Relaxed structures: P63/mmc Ho(10-10) on Fm-3m Ir2P(100)

3 cells of Ho(10-10) on 4 of Ir2P(100), with [0001] along [001]; the film is strained by +2.6% and −0.2% in the plane and −0.7% along its normal. The learned potential PET-MAD placed the film on the substrate, for up to three pairs of terminations. DFT then relaxed up to 6 Å on each side of the interface, with the rest of the substrate held and the rest of the film rigid, and the same atoms of each slab alone.

The interface (Ho24Ir40P20), relaxed in r2SCAN+rVV10:
84
Lattice="3.911 3.911 0 -7.822 7.822 0 0 0 38.4" pbc="T T F"
P -1.955 5.864 6.965
P 1.956 5.864 6.965
P -5.866 9.775 6.965
P -1.955 9.775 6.965
Ir 0.002 1.953 8.212
Ir -1.953 3.909 8.211
Ir 1.958 3.909 8.211
Ir -3.909 5.864 8.212
Ir 0.002 5.864 8.212
Ir -5.864 7.82 8.211
Ir -1.953 7.82 8.211
Ir -3.909 9.775 8.212
P -3.909 3.911 9.594
P 0.002 3.911 9.594
P -7.82 7.822 9.594
P -3.909 7.822 9.594
Ir 0.002 1.955 10.977
Ir -1.953 3.91 10.977
Ir 1.958 3.91 10.977
Ir -3.909 5.866 10.977
Ir 0.002 5.866 10.977
Ir -5.864 7.821 10.977
Ir -1.953 7.821 10.977
Ir -3.909 9.777 10.977
P -1.956 1.956 12.348
P 1.956 1.956 12.348
P -5.866 5.867 12.348
P -1.956 5.867 12.348
Ir 0 1.956 13.73
Ir -1.956 3.911 13.73
Ir 1.955 3.911 13.73
Ir -3.911 5.867 13.73
Ir 0 5.866 13.73
Ir -5.867 7.822 13.73
Ir -1.956 7.822 13.73
Ir -3.911 9.777 13.73
P -0.01 0.009 15.07
P -3.915 3.917 15.124
P -0.015 3.927 15.131
P -3.897 7.809 15.11
Ir -0.043 1.956 16.522
Ir -1.975 3.935 16.499
Ir 1.953 3.951 16.522
Ir -3.934 5.878 16.518
Ir -0.017 5.891 16.5
Ir -5.884 7.827 16.469
Ir -1.961 7.851 16.519
Ir -3.917 9.792 16.466
P 1.924 1.987 17.726
P -2.004 5.922 17.92
P -2.029 2.037 17.976
P -5.868 5.874 17.957
Ir -3.595 11.411 18.577
Ir -2.069 4.018 19.302
Ir -0.099 5.997 19.302
Ir -0.027 2.182 19.388
Ir 1.729 3.957 19.391
Ir -4.017 6.084 19.374
Ir -2.161 7.938 19.376
Ir -4.864 8.793 19.498
Ho -6.568 6.583 20.814
Ho -4.056 4.071 21.235
Ho -1.499 1.514 21.475
Ho -0.662 4.588 21.584
Ho 1.867 2.06 21.759
Ho -3.454 7.38 21.863
Ho -0.084 0.106 24.221
Ho -5.41 5.432 24.236
Ho -2.798 2.822 24.255
Ho 0.502 3.431 25.002
Ho -2.122 6.056 24.987
Ho -4.71 8.642 25.062
Ho -1.464 1.486 27.15
Ho -4.071 4.093 27.15
Ho -6.678 6.7 27.15
Ho 1.795 2.139 28.194
Ho -0.813 4.746 28.194
Ho -3.42 7.353 28.194
Ho -0.162 0.185 30.187
Ho -2.769 2.792 30.187
Ho -5.376 5.399 30.187
Ho 0.494 3.443 31.252
Ho -2.113 6.051 31.252
Ho -4.72 8.658 31.252

The strained slab of P63/mmc Ho(10-10) alone (Ho24), relaxed in r2SCAN+rVV10:
24
Lattice="3.911 3.911 0 -7.822 7.822 0 0 0 24" pbc="T T F"
Ho -1.502 1.534 6.988
Ho -4.109 4.142 6.988
Ho -6.716 6.749 6.988
Ho 1.757 2.186 8.05
Ho -0.85 4.794 8.05
Ho -3.457 7.401 8.05
Ho -0.198 0.231 9.918
Ho -2.805 2.838 9.918
Ho -5.412 5.446 9.918
Ho 0.454 3.49 10.978
Ho -2.154 6.098 10.978
Ho -4.761 8.705 10.978
Ho -1.503 1.536 13.096
Ho -4.11 4.144 13.096
Ho -6.717 6.751 13.096
Ho 1.756 2.189 14.14
Ho -0.852 4.796 14.14
Ho -3.459 7.404 14.14
Ho -0.201 0.235 16.133
Ho -2.808 2.842 16.133
Ho -5.415 5.45 16.133
Ho 0.456 3.494 17.198
Ho -2.152 6.101 17.198
Ho -4.759 8.709 17.198

The interface (Ho24Ir40P20), relaxed in r2SCAN+rVV10:
84
Lattice="3.911 3.911 0 -7.822 7.822 0 0 0 38.4" pbc="T T F"
Ir 0.017 1.954 7.09
Ir -1.945 3.909 7.091
Ir 1.966 3.909 7.091
Ir -3.894 5.865 7.09
Ir 0.017 5.865 7.09
Ir -5.856 7.82 7.091
Ir -1.945 7.82 7.091
Ir -3.894 9.776 7.09
P -3.904 3.913 8.342
P 0.007 3.913 8.342
P -7.815 7.824 8.342
P -3.904 7.824 8.342
Ir 0.002 1.956 9.768
Ir -1.953 3.911 9.768
Ir 1.958 3.911 9.768
Ir -3.909 5.867 9.768
Ir 0.002 5.867 9.768
Ir -5.864 7.822 9.768
Ir -1.953 7.822 9.768
Ir -3.909 9.778 9.768
P -1.955 1.956 11.137
P 1.956 1.956 11.137
P -5.866 5.867 11.137
P -1.955 5.867 11.137
Ir 0 1.956 12.509
Ir -1.956 3.911 12.509
Ir 1.955 3.911 12.509
Ir -3.911 5.867 12.509
Ir 0 5.866 12.509
Ir -5.867 7.822 12.509
Ir -1.956 7.822 12.509
Ir -3.911 9.777 12.509
P 0 0 13.892
P -3.911 3.911 13.892
P 0 3.911 13.892
P -3.911 7.822 13.892
Ir 0.003 1.952 15.301
Ir -1.95 3.904 15.303
Ir 1.959 3.908 15.301
Ir -3.904 5.862 15.296
Ir 0.007 5.861 15.303
Ir -5.861 7.814 15.29
Ir -1.951 7.815 15.296
Ir -3.903 9.772 15.29
P -1.953 1.952 16.645
P -5.849 5.849 16.631
P -1.946 5.857 16.635
P -5.861 9.772 16.623
Ir 0.013 1.951 18.122
Ir -1.933 3.904 18.133
Ir 1.959 3.898 18.123
Ir 0.006 5.844 18.134
Ir -3.89 5.866 18.121
Ir -5.837 7.807 18.089
Ir -1.955 7.801 18.122
Ir -3.896 9.747 18.09
P -3.905 3.904 19.389
P -7.798 7.797 19.379
P 0.009 3.901 19.496
P -3.884 7.795 19.506
Ho -5.825 9.734 20.343
Ho -1.948 1.947 20.404
Ho -5.866 5.866 20.359
Ho -1.928 5.837 20.53
Ho 0.266 3.644 22.433
Ho -4.013 7.924 22.408
Ho -7.647 7.647 23.324
Ho -4.914 4.914 23.795
Ho -2.309 2.309 24.045
Ho -1.698 5.609 24.786
Ho 1.009 2.902 25.191
Ho -4.304 8.215 25.279
Ho -1.021 1.021 27.04
Ho -3.628 3.628 27.04
Ho -6.235 6.236 27.04
Ho -0.369 4.281 28.084
Ho -2.977 6.888 28.084
Ho -5.584 9.496 28.084
Ho -2.326 2.327 30.077
Ho -4.933 4.934 30.077
Ho -7.54 7.542 30.077
Ho 0.938 2.978 31.142
Ho -1.67 5.586 31.142
Ho -4.277 8.193 31.142
